Relaxed surfaces of InCuTe2 (P-4m2)

Miller indices refer to the conventional cell with roughly a = 4.4 Å, c = 6.2 Å. A slab's termination, or an adsorbate's site, needn't be the most stable one. Unless it was free, the lattice is the bulk crystal's, which may come from another functional.

A (001) slab (6 Cu, 6 In and 12 Te atoms), relaxed in r2SCAN+rVV10:
24
Lattice="6.2077 0 0 0 6.2077 0 0 0 32.9239" pbc="T T F"
Cu 3.104 0 8.489
Te 4.811 1.707 8.488
Te 1.397 4.501 8.488
In 0 0 10.258
In 3.104 3.104 10.258
Te 1.563 1.541 12.024
Te 4.645 4.666 12.024
Cu 0 3.104 13.345
Cu 3.104 0 13.385
Te 4.662 1.558 14.709
Te 1.546 4.65 14.709
In 0 0 16.462
In 3.104 3.104 16.462
Te 1.558 1.546 18.215
Te 4.65 4.662 18.215
Cu 0 3.104 19.539
Cu 3.104 0 19.579
Te 4.666 1.563 20.9
Te 1.541 4.645 20.9
In 0 0 22.666
In 3.104 3.104 22.666
Te 1.707 1.397 24.436
Cu 0 3.104 24.435
Te 4.501 4.811 24.436

A (112) slab (7 Cu, 7 In and 14 Te atoms), relaxed in r2SCAN+rVV10:
28
Lattice="6.2077 0 0 0 8.7698 0 0 0 27.7837" pbc="T T F"
Te 4.672 2.124 7.128
Te 4.525 6.795 7.099
Cu 5.8 0.016 7.926
In 5.774 4.547 7.927
Cu 3.348 6.545 9.362
Te 1.629 8.53 9.371
In 3.136 2.106 9.478
Te 1.705 4.54 9.691
Te 4.729 6.429 11.552
Cu 0.08 4.378 11.691
In 0.077 8.763 11.7
Te 4.721 2.327 11.816
Te 1.624 4.207 13.75
Cu 3.199 2.169 13.892
In 3.164 6.554 13.892
Te 1.624 0.132 14.033
Te 4.721 2.012 15.968
In 0.077 4.345 16.084
Cu 0.08 8.73 16.092
Te 4.729 6.68 16.231
Te 1.705 8.568 18.093
In 3.136 2.232 18.306
Te 1.629 4.578 18.413
Cu 3.348 6.563 18.421
Cu 5.8 4.323 19.858
In 5.774 8.561 19.857
Te 4.672 2.215 20.656
Te 4.525 6.313 20.685

A (100) slab (8 Cu, 8 In and 16 Te atoms), relaxed in r2SCAN+rVV10:
32
Lattice="4.3895 0 0 0 12.3893 0 0 0 31.8981" pbc="T T F"
Te 2.195 1.68 6.718
In 0 1.122 8.315
Te 0 4.328 9.093
Cu 2.195 2.83 9.181
Te 0 10.843 9.357
Cu 2.195 9.812 10.017
In 0 5.97 11.32
Te 2.195 7.79 11.521
Te 2.195 1.64 11.551
In 0 12.27 11.81
Cu 2.195 3.052 13.711
Te 0 4.385 13.671
Cu 2.195 9.061 13.77
Te 0 10.414 13.867
Te 2.195 1.62 15.872
In 0 6.064 15.899
Te 2.195 7.815 16.027
In 0 12.258 15.999
Te 0 4.22 18.031
Cu 2.195 2.866 18.128
Cu 2.195 9.247 18.187
Te 0 10.58 18.227
In 0 6.075 20.088
Te 2.195 7.834 20.347
Te 2.195 1.596 20.377
In 0 12.164 20.578
Cu 2.195 3.617 21.881
Te 0 4.648 22.541
Cu 2.195 9.024 22.717
Te 0 10.523 22.806
In 0 7.317 23.584
Te 2.195 7.875 25.181

A (101) slab (8 Cu, 8 In and 16 Te atoms), relaxed in r2SCAN+rVV10 with the first 16 atoms held:
32
Lattice="8.7698 0 0 4.3756 7.6002 0 0 0 26.098" pbc="T T F"
In 4.376 2.53 10.752
Cu 8.761 2.53 10.752
Cu 6.563 6.33 10.752
In 10.948 6.33 10.752
Te 2.039 1.179 11.529
Te 8.612 4.979 11.529
Te 6.712 1.346 11.765
Te 4.515 5.146 11.765
In 2.179 1.26 14.333
Cu 6.563 1.26 14.333
Cu 4.366 5.06 14.333
In 8.751 5.06 14.333
Te 6.415 3.709 15.11
Te 12.987 7.509 15.11
Te 4.515 0.075 15.346
Te 2.318 3.875 15.346
In 13.138 7.596 6.125
Te 4.336 2.507 7.889
Cu 10.961 3.871 7.93
Te 11 6.36 7.95
Cu 8.824 7.568 7.93
In 6.781 3.92 7.964
Te 9.002 2.362 8.165
Te 6.538 6.623 8.165
Cu 10.874 3.752 17.922
Cu 8.677 7.552 17.922
In 6.444 3.726 17.964
In 13.018 7.527 17.969
Te 4.114 2.378 18.73
Te 10.686 6.179 18.726
Te 8.802 2.555 18.946
Te 6.606 6.354 18.946

A (213) slab (8 Cu, 8 In and 16 Te atoms), relaxed in r2SCAN+rVV10 with the first 13 atoms held:
32
Lattice="8.7698 0 0 2.1971 9.5662 0 0 0 24.7955" pbc="T T F"
Te 4.236 4.063 10.23
Te 8.909 3.996 10.512
Cu 2.188 8.561 11.438
In 6.573 8.561 11.438
Te 2.039 0.539 11.653
Te 6.712 0.473 11.935
In 4.376 5.038 12.861
Cu 8.761 5.038 12.861
Te 2.039 6.581 13.076
Te 6.712 6.515 13.357
In 2.179 1.514 14.284
Cu 6.563 1.514 14.284
Te 8.612 3.058 14.499
Te 6.633 1.73 7.315
Te 2.527 1.891 7.392
Cu 4.522 0.442 7.829
In 0.283 0.503 7.928
In 8.816 5.93 8.425
Te 6.555 7.671 8.718
Te 2.359 7.544 9.07
Cu 4.536 6.321 9.213
Cu 2.12 2.445 9.887
In 6.561 2.517 10.019
Te 4.53 2.997 14.738
In 2.151 7.787 15.692
Cu 6.644 7.583 15.75
Te 8.604 9.232 16.044
Te 4.569 9.111 16.21
Cu 4.319 4.688 16.562
In 8.622 4.828 16.665
Te 2.284 5.695 17.626
Te 6.299 5.811 17.609

A (311) slab (8 Cu, 8 In and 16 Te atoms), relaxed in r2SCAN+rVV10 with the first 12 atoms held:
32
Lattice="7.5922 0 0 0.0214 11.6066 0 0 0 24.882" pbc="T T F"
Te 5.237 7.355 10.646
In 2.538 6.636 10.94
Te 3.624 0.113 11.234
Cu 1.28 10.781 11.617
Te 2.699 4.04 12
In 7.592 3.32 12.294
Te 1.108 8.404 12.588
Cu 6.334 7.466 12.971
Te 0.161 0.724 13.355
In 5.054 0.005 13.649
Te 6.162 5.088 13.943
Cu 3.796 4.15 14.326
Te 3.506 10.665 7.163
Te 2.921 1.876 7.734
Cu 1.799 9.178 8.187
Te 1.484 6.678 8.355
In 0.454 1.609 8.933
Te 0.031 10.54 9.348
Cu 6.921 5.938 9.397
In 4.863 9.918 9.538
Te 6.198 3.511 9.77
Cu 3.682 2.442 10.157
Te 5.125 8.97 14.624
In 2.348 8.352 15.129
Te 3.694 1.768 15.332
Cu 1.268 0.86 15.763
In 0.402 4.411 15.959
Te 2.799 5.739 16.106
Cu 6.666 9.833 16.346
Te 1.409 10.16 16.971
In 5.542 0.402 17.316
Te 0.198 2.342 17.636

A (201) slab (7 Cu, 7 In and 14 Te atoms), relaxed in r2SCAN+rVV10 with the first 10 atoms held:
28
Lattice="4.3895 0 0 0 13.1439 0 0 0 28.3723" pbc="T T F"
Te 0 1.988 11.757
In 0 10.212 12.342
Te 2.195 11.864 12.927
Cu 2.195 6.56 13.376
Te 0 7.827 13.825
In 0 2.907 14.411
Te 2.195 4.559 14.996
Cu 2.195 12.399 15.445
Te 0 0.522 15.894
In 0 8.746 16.479
Te 0 3.915 7.378
Cu 2.195 2.792 7.726
In 0 11.874 8.539
Te 2.195 0.456 8.704
Te 0 9.253 9.615
Cu 2.195 8.101 9.858
In 0 4.295 10.094
Te 2.195 5.87 10.931
Cu 2.195 0.71 11.29
Te 2.195 10.396 17.101
Cu 2.195 4.929 17.551
Te 0 6.291 17.928
In 0 1.36 18.649
Te 2.195 3.024 19.232
Cu 2.195 11.019 19.634
In 0 7.878 20.17
Te 0 12.239 20.226
Te 2.195 9.003 21.378

A (210) slab (14 Cu, 14 In and 28 Te atoms), relaxed in r2SCAN+rVV10:
56
Lattice="9.8153 0 0 0 12.3893 0 0 0 28.0814" pbc="T T F"
Te 9.236 8.402 7.33
In 4.733 5.189 7.627
Te 1.574 10.209 7.947
Te 1.904 4.429 7.986
Cu 7.243 8.907 8.722
Te 4.689 1.521 8.773
Cu 6.227 3.43 8.87
Te 4.901 7.967 8.987
In 0.249 6.301 9.091
In 0.283 11.902 9.701
Cu 3.084 3.198 9.929
Cu 2.844 9.308 10.026
Te 7.945 4.661 10.16
Te 7.679 10.782 10.324
In 5.658 0.302 11.024
Te 1.069 1.815 11.028
In 5.889 6.385 11.072
Te 1.011 7.945 11.232
Cu 8.875 3.106 12.019
Te 3.992 4.498 12.02
Te 3.863 10.71 11.981
Cu 8.841 9.334 12.121
Te 6.867 1.846 13.025
In 1.961 0.063 13.106
In 2.053 6.185 13.138
Te 6.828 8.065 13.11
Te 0 4.475 13.998
Cu 4.84 9.447 14.02
Cu 4.975 3.253 14.062
Te 0 10.67 14.083
In 7.762 12.379 14.944
Te 2.987 1.871 14.971
In 7.855 6.258 14.976
Te 2.948 8.04 15.056
Cu 0.974 3.139 15.96
Te 5.952 4.515 16.101
Cu 0.94 9.301 16.062
Te 5.824 10.693 16.062
Te 8.804 1.75 16.849
In 3.926 0.19 17.01
In 4.158 6.497 17.057
Te 8.747 8.01 17.053
Te 2.137 4.587 17.757
Te 1.87 10.855 17.922
Cu 6.971 3.114 18.055
Cu 6.731 9.393 18.153
In 9.533 5.707 18.38
In 9.567 0.106 18.991
Te 4.914 1.773 19.094
Cu 3.589 9.625 19.211
Te 5.126 7.716 19.308
Cu 2.573 2.712 19.36
Te 8.241 4.015 20.135
Te 7.912 10.623 20.096
In 5.082 11.384 20.454
Te 0.58 2.207 20.751

A (302) slab (8 Cu, 8 In and 16 Te atoms), relaxed in r2SCAN+rVV10 with the first 12 atoms held:
32
Lattice="4.3895 0 0 0 20.5532 0 0 0 25.0111" pbc="T T F"
Cu 2.195 20.541 11.139
Te 2.195 5.311 11.226
Te 0 1.204 11.713
In 0 16.803 11.8
Cu 2.195 13.065 12.462
Te 2.195 18.388 12.549
Te 0 14.281 13.036
In 0 9.327 13.123
Cu 2.195 5.589 13.785
Te 2.195 10.912 13.872
In 0 1.851 14.446
Te 0 6.805 14.359
Te 0 3.733 7.564
Cu 2.195 2.565 7.905
Te 2.195 0.078 8.204
In 0 11.45 8.793
Te 0 16.594 8.962
Cu 2.195 15.404 9.292
In 0 19.422 9.439
Te 2.195 12.981 9.901
In 0 3.743 10.307
Te 0 8.88 10.303
Cu 2.195 7.672 10.405
Cu 2.195 18.814 15.143
Te 2.195 3.439 15.185
In 0 14.964 15.848
Te 0 19.98 15.78
Cu 2.195 11.362 16.441
Te 2.195 16.594 16.464
In 0 8.208 16.728
Te 0 12.521 17.138
Te 2.195 9.22 18.033

A (312) slab (9 Cu, 9 In and 18 Te atoms), relaxed in r2SCAN+rVV10 with the first 12 atoms held:
36
Lattice="8.7698 0 0 -0.0185 10.7445 0 0 0 24.6406" pbc="T T F"
Te 0.14 8.184 10.97
Cu 0.009 0.008 11.054
In 4.394 0.008 11.054
Te 4.236 7.948 11.137
Te 6.731 1.022 12.237
In 2.197 3.59 12.32
Cu 6.582 3.59 12.32
Te 2.057 0.786 12.404
Te 4.534 4.605 13.504
In 0 7.173 13.587
Cu 4.385 7.173 13.587
Te 8.63 4.369 13.671
Te 2.969 7.704 7.231
Te 5.8 8.069 7.183
In 0.019 3.816 7.593
Cu 6.302 10.337 8.025
In 2.086 10.167 8.151
Te 4.359 1.132 8.452
Te 8.488 0.722 8.562
Cu 4.33 3.582 9.299
Te 2.117 4.628 9.718
Cu 2.235 7.269 9.692
Te 6.652 4.282 9.812
In 6.541 7.07 9.788
Te 6.462 8.226 14.739
Te 2.25 8.41 14.722
Cu 2.168 0.304 14.916
In 6.739 0.375 14.993
In 4.453 3.341 16.15
Cu 0.022 3.698 16.161
Te 4.291 0.612 16.318
In 3.613 6.517 16.271
Te 0.228 1.124 16.36
Cu 6.257 6.468 16.425
Te 2.163 4.448 17.415
Te 6.672 4.359 17.535

A (312) slab (9 Cu, 9 In and 18 Te atoms), relaxed in r2SCAN+rVV10 with the first 12 atoms held:
36
Lattice="8.7698 0 0 -0.0185 10.7445 0 0 0 24.6406" pbc="T T F"
Te 0.14 8.184 10.97
Cu 0.009 0.008 11.054
In 4.394 0.008 11.054
Te 4.236 7.948 11.137
Te 6.731 1.022 12.237
In 2.197 3.59 12.32
Cu 6.582 3.59 12.32
Te 2.057 0.786 12.404
Te 4.534 4.605 13.504
In 0 7.173 13.587
Cu 4.385 7.173 13.587
Te 8.63 4.369 13.671
Te 2.976 7.7 7.228
Te 5.806 8.064 7.181
In 0.022 3.81 7.596
Cu 6.307 10.334 8.022
In 2.093 10.163 8.149
Te 4.365 1.13 8.449
Te 8.493 0.717 8.562
Cu 4.332 3.58 9.297
Te 2.12 4.629 9.717
Cu 2.236 7.271 9.69
Te 6.655 4.278 9.812
In 6.54 7.068 9.79
Te 6.461 8.219 14.739
Te 2.26 8.393 14.723
Cu 2.17 0.277 14.912
In 6.734 0.365 14.991
In 4.449 3.357 16.149
Cu 0.011 3.692 16.158
Te 4.288 0.624 16.313
Te 0.232 1.119 16.344
In 3.615 6.549 16.35
Cu 6.252 6.472 16.442
Te 2.149 4.44 17.417
Te 6.674 4.355 17.542

A (214) slab (9 Cu, 9 In and 18 Te atoms), relaxed in r2SCAN+rVV10 with the first 16 atoms held:
36
Lattice="9.8153 0 0 3.9261 10.0016 0 0 0 24.9954" pbc="T T F"
Cu 6.871 5.017 10.37
Te 7.852 7.391 10.53
Te 8.834 3.414 10.818
In 7.852 0.787 10.978
Cu 2.945 6.558 11.586
Te 3.926 8.932 11.746
Te 4.908 4.955 12.033
In 3.926 2.328 12.194
Cu 8.834 8.099 12.802
Te 5.889 0.472 12.962
Te 10.797 6.496 13.249
In 9.815 3.869 13.41
Cu 4.908 9.641 14.018
Te 1.963 2.013 14.178
Te 6.871 8.037 14.465
In 5.889 5.41 14.625
Te 5.034 8.777 7.09
Te 6.344 4.286 7.897
In 4.539 6.265 7.945
Te 7.083 0.366 8.263
Cu 5.338 2.124 8.596
In 10.111 7.929 9.082
Te 11.888 5.805 9.213
Te 3.044 1.829 9.543
Cu 11.053 3.508 9.746
In 5.839 9.252 9.694
Te 7.747 3.357 15.231
Cu 6.773 0.802 15.423
In 12.003 7.032 15.791
Cu 3.543 2.806 15.948
Te 12.91 9.611 15.856
In 8.629 8.732 16.513
Cu 8.895 4.987 16.603
Te 4.052 5.151 16.689
Te 5.026 1.288 17.252
Te 10.003 6.737 17.845

A (110) slab (10 Cu, 10 In and 20 Te atoms), relaxed in r2SCAN+rVV10:
40
Lattice="6.2077 0 0 0 12.3893 0 0 0 29.8593" pbc="T T F"
Te 2.157 5.112 7.255
Te 4.051 7.278 7.255
In 0 0 8.019
In 0 6.195 8.798
Cu 2.746 3.649 9.173
Cu 3.462 8.741 9.173
Te 1.491 1.687 10.12
Te 4.716 10.702 10.12
Te 4.792 4.392 10.425
Te 1.416 7.997 10.425
In 3.104 0 11.704
In 3.104 6.195 11.829
Cu 0.138 2.952 11.893
Cu 6.069 9.437 11.893
Te 4.662 1.704 13.355
Te 1.597 4.422 13.404
Te 4.611 7.967 13.404
Te 1.546 10.685 13.355
Cu 3.179 3.097 14.93
In 0 6.195 14.903
Cu 3.029 9.292 14.93
In 0 0 14.956
Te 1.597 1.772 16.455
Te 4.662 4.491 16.505
Te 1.546 7.899 16.505
Te 4.611 10.617 16.455
In 3.104 0 18.03
Cu 0.138 3.243 17.966
Cu 6.069 9.147 17.966
In 3.104 6.195 18.155
Te 4.792 1.803 19.434
Te 1.416 10.586 19.434
Te 1.491 4.507 19.74
Te 4.716 7.882 19.74
Cu 2.746 2.546 20.687
Cu 3.462 9.843 20.687
In 0 0 21.061
In 0 6.195 21.84
Te 2.157 1.083 22.604
Te 4.051 11.306 22.604

A (221) slab (14 Cu, 14 In and 28 Te atoms), relaxed in r2SCAN+rVV10 with the first 22 atoms held:
56
Lattice="12.4155 0 0 3.1039 12.7722 0 0 0 24.8779" pbc="T T F"
Te 7.76 9.186 10.508
Te 13.967 9.186 10.508
In 6.208 4.5 10.934
In 12.415 4.5 10.934
Te 4.656 12.587 11.359
Te 10.864 12.587 11.359
Cu 3.104 7.505 11.686
Cu 9.312 7.505 11.686
Te 4.656 2.423 12.013
Te 10.864 2.423 12.013
In 6.208 10.509 12.439
In 12.415 10.509 12.439
Te 1.552 5.823 12.865
Te 7.76 5.823 12.865
Cu 6.208 0.742 13.192
Cu 12.415 0.742 13.192
Te 4.656 8.432 13.518
Te 10.864 8.432 13.518
In 3.104 3.746 13.944
In 9.312 3.746 13.944
Te 7.76 11.832 14.37
Te 13.967 11.832 14.37
Te 11.227 10.226 7.528
Te 5.253 10.692 7.64
Te 10.466 0.341 8.161
Te 7.205 12.757 8.195
Cu 12.071 2.246 8.33
In 1.854 6.466 8.322
In 10.035 3.836 8.406
Te 7.419 2.955 8.927
Cu 12.133 8.373 8.937
Te 1.744 3.37 9.021
Cu 5.669 8.771 9.169
In 9.364 11.21 9.316
In 3.06 11.41 9.353
Te 4.564 6.576 9.734
Te 10.714 6.435 9.782
Cu 3.173 1.372 10.138
Cu 9.269 1.525 10.151
Cu 6.201 6.729 14.761
Cu 12.334 6.737 14.77
Te 7.693 1.693 15.121
Te 1.429 1.788 15.063
In 3.066 9.686 15.523
In 9.282 9.654 15.499
Cu 5.666 12.397 15.679
Te 11.052 4.745 15.888
Cu 12.107 12.444 15.948
Te 4.4 5.234 15.953
In 7.058 4.369 16.42
Cu 9.063 6.085 16.428
Te 7.459 7.93 16.714
Te 13.322 8.228 16.683
In 11.783 0.59 17.059
Te 11.485 10.369 17.255
Te 4.499 11.081 17.445

A (301) slab (8 Cu, 8 In and 16 Te atoms), relaxed in r2SCAN+rVV10 with the first 13 atoms held:
32
Lattice="4.3895 0 0 0 19.0953 0 0 0 24.7109" pbc="T T F"
Te 0 3.818 10.327
Te 2.195 13.763 10.421
Cu 2.195 8.539 11.442
In 0 18.086 11.442
Te 2.195 0.697 11.845
Te 0 9.847 11.751
In 0 5.02 12.866
Cu 2.195 14.567 12.866
Te 0 15.876 13.175
Te 2.195 6.726 13.269
Cu 2.195 1.501 14.29
In 0 11.048 14.29
Te 0 2.809 14.599
Te 2.195 2.054 7.152
Te 0 11.301 7.208
Cu 2.195 10.281 7.769
In 0 0.925 8.458
Te 2.195 7.945 8.727
Te 0 17.152 8.782
Cu 2.195 15.997 9.271
Cu 2.195 2.305 9.797
In 0 6.678 9.906
In 0 12.026 9.863
Te 2.195 12.77 14.633
Cu 2.195 7.754 15.696
In 0 17.115 15.752
Te 2.195 18.835 16.142
Te 0 9.016 16.152
In 0 4.634 16.653
Cu 2.195 14.226 16.682
Te 2.195 5.945 17.648
Te 0 15.027 17.574

A (212) slab (7 Cu, 7 In and 14 Te atoms), relaxed in r2SCAN+rVV10 with the first 10 atoms held:
28
Lattice="7.5922 0 0 -2.5379 9.4815 0 0 0 26.0559" pbc="T T F"
Te 2.355 1.646 11.206
Cu -1.28 8.802 11.315
In 2.516 6.77 12.144
Te 3.947 9.185 12.254
Te -0.183 7.064 12.864
Cu 6.313 4.738 12.973
In 2.516 2.706 13.802
Te 3.947 5.121 13.912
Te -0.183 2.999 14.522
Cu 6.313 0.674 14.631
Te 5.153 0.516 7.781
In 0.435 1.44 8.087
Cu 1.547 7.901 8.648
Te -0.974 8.116 8.746
Te 2.411 5.683 9.442
In 5.191 5.891 9.406
Cu 1.254 3.399 9.764
In 5.015 1.281 10.418
Te 6.483 3.757 10.61
Te 3.932 0.912 15.427
In -0.151 8.008 15.575
Cu 3.252 5.276 16.358
Te 4.967 8.953 16.597
In -0.401 3.862 17.192
Cu 3.156 2.362 17.346
Te 1.142 6.251 17.34
Te 4.613 4.217 18.17
Te 0.975 1.554 18.256

A (310) slab (8 Cu, 8 In and 16 Te atoms), relaxed in r2SCAN+rVV10 with the first 12 atoms held:
32
Lattice="6.1946 0 0 0 13.8809 0 0 0 26.1388" pbc="T T F"
Cu 3.097 0 11.334
In 0 6.94 11.334
Te 1.753 4.858 12.028
Te 4.442 11.799 12.028
In 0 2.776 12.722
Cu 3.097 9.717 12.722
Te 1.753 0.694 13.416
Te 4.442 7.635 13.416
Cu 3.097 5.552 14.11
In 0 12.493 14.11
Te 4.442 3.47 14.805
Te 1.753 10.411 14.805
Te 4.779 10.186 7.698
Cu 3.264 11.883 8.521
In 1.315 2.744 9.126
Te 4.672 6.085 9.189
Cu 3.712 8.421 9.153
Te 1.579 13.446 9.303
In 0.022 11.157 9.838
Cu 3.48 4.159 10.298
Te 4.674 1.951 10.548
Te 1.766 9.03 10.671
In 6.169 8.342 15.504
Cu 2.931 1.507 15.557
Te 4.269 13.244 16.17
In 0.477 3.975 16.345
Te 1.872 6.33 16.308
Cu 3.088 11.057 16.912
In 0.363 13.534 17.658
Te 4.994 9.54 17.842
Te 1.795 2.014 17.854
Te 1.065 11.072 18.712

A (301) slab (8 Cu, 8 In and 16 Te atoms), relaxed in r2SCAN+rVV10 with the first 12 atoms held:
32
Lattice="4.3895 0 0 0 19.0953 0 0 0 26.1349" pbc="T T F"
Cu 2.195 1.501 11.442
In 0 11.048 11.442
Te 0 2.809 11.751
Te 2.195 12.754 11.845
Cu 2.195 7.53 12.866
In 0 17.077 12.866
Te 0 8.838 13.175
Te 2.195 18.783 13.269
In 0 4.011 14.29
Cu 2.195 13.558 14.29
Te 0 14.867 14.599
Te 2.195 5.717 14.693
Te 0 4.233 7.25
Cu 2.195 3.09 7.744
In 0 18.275 8.301
Te 0 10.147 8.833
Te 2.195 0.885 8.962
Cu 2.195 8.95 9.296
In 0 5.024 9.87
Te 0 16.047 10.251
Te 2.195 6.699 10.455
Cu 2.195 14.911 10.607
In 0 10.055 15.742
Cu 2.195 0.382 15.771
Te 0 1.771 16.062
Te 2.195 11.783 16.17
In 0 16.642 16.67
Cu 2.195 6.725 17.096
Te 0 7.991 17.607
Te 2.195 17.861 17.83
In 0 3.657 18.067
Te 2.195 4.919 19.107

A (301) slab (8 Cu, 8 In and 16 Te atoms), relaxed in r2SCAN+rVV10 with the first 12 atoms held:
32
Lattice="4.3895 0 0 0 19.0953 0 0 0 26.1349" pbc="T T F"
Cu 2.195 1.501 11.442
In 0 11.048 11.442
Te 0 2.809 11.751
Te 2.195 12.754 11.845
Cu 2.195 7.53 12.866
In 0 17.077 12.866
Te 0 8.838 13.175
Te 2.195 18.783 13.269
In 0 4.011 14.29
Cu 2.195 13.558 14.29
Te 0 14.867 14.599
Te 2.195 5.717 14.693
Te 0 4.154 7.264
Cu 2.195 3.038 7.768
In 0 18.244 8.212
Te 0 10.091 8.849
Te 2.195 0.837 8.983
Cu 2.195 8.934 9.305
In 0 5.011 9.867
Te 0 16.055 10.25
Te 2.195 6.685 10.46
Cu 2.195 14.918 10.611
In 0 10.049 15.749
Cu 2.195 0.391 15.768
Te 0 1.776 16.061
Te 2.195 11.78 16.168
In 0 16.639 16.671
Cu 2.195 6.711 17.099
Te 0 7.965 17.585
Te 2.195 17.869 17.823
In 0 3.64 18.092
Te 2.195 4.927 19.107

A (320) slab (9 Cu, 9 In and 18 Te atoms), relaxed in r2SCAN+rVV10 with the first 16 atoms held:
36
Lattice="6.1946 0 0 0 15.8267 0 0 0 24.6882" pbc="T T F"
Te 1.753 6.696 10.214
In 0 14.609 10.214
Cu 3.097 1.826 10.822
Te 4.442 9.739 10.822
In 0 4.87 11.431
Te 1.753 12.783 11.431
Te 4.442 0 12.04
Cu 3.097 7.913 12.04
Te 1.753 3.044 12.648
In 0 10.957 12.648
Te 4.442 6.087 13.257
Cu 3.097 14.001 13.257
In 0 1.217 13.866
Te 1.753 9.131 13.866
Cu 3.097 4.261 14.475
Te 4.442 12.174 14.475
Te 4.108 7.895 7.208
In 4.901 1.299 7.574
Te 2.172 10.024 7.677
Te 4.757 13.187 8.291
Cu 3.237 15.09 8.408
Cu 3.661 5.989 8.745
Te 1.487 0.857 9.036
In 0.074 8.613 8.985
Te 4.499 3.716 9.522
Cu 3.157 11.565 9.539
In 0.041 7.244 15.105
Te 1.789 15.124 15.154
Cu 3.144 10.274 15.712
Te 4.725 2.664 15.765
In 0.449 12.832 16.007
Cu 2.867 1.167 16.379
Te 2.011 5.749 16.388
In 1.272 3.06 17.019
Te 4.995 8.997 17.024
Te 1.105 10.629 17.531
